Relaxed crystal structures

CsCr3O8 (Pnma), relaxed in r2SCAN+U:
{"group": "Pnma", "cell": {"a": 16.205, "b": 5.493, "c": 8.339}, "sites": [["Cs", "4c", 0.22, 0.25, 0.0115], ["Cr", "4c", 0.1083, 0.25, 0.5447], ["Cr", "4c", 0.4193, 0.25, 0.634], ["Cr", "4c", 0.4554, 0.25, 0.2398], ["O", "4c", 0.0165, 0.25, 0.4621], ["O", "4c", 0.1795, 0.25, 0.4131], ["O", "4c", 0.3344, 0.25, 0.7308], ["O", "4c", 0.3934, 0.25, 0.4401], ["O", "8d", 0.0279, -0.0021, 0.1758], ["O", "8d", 0.1198, 0.0008, 0.6581]]}
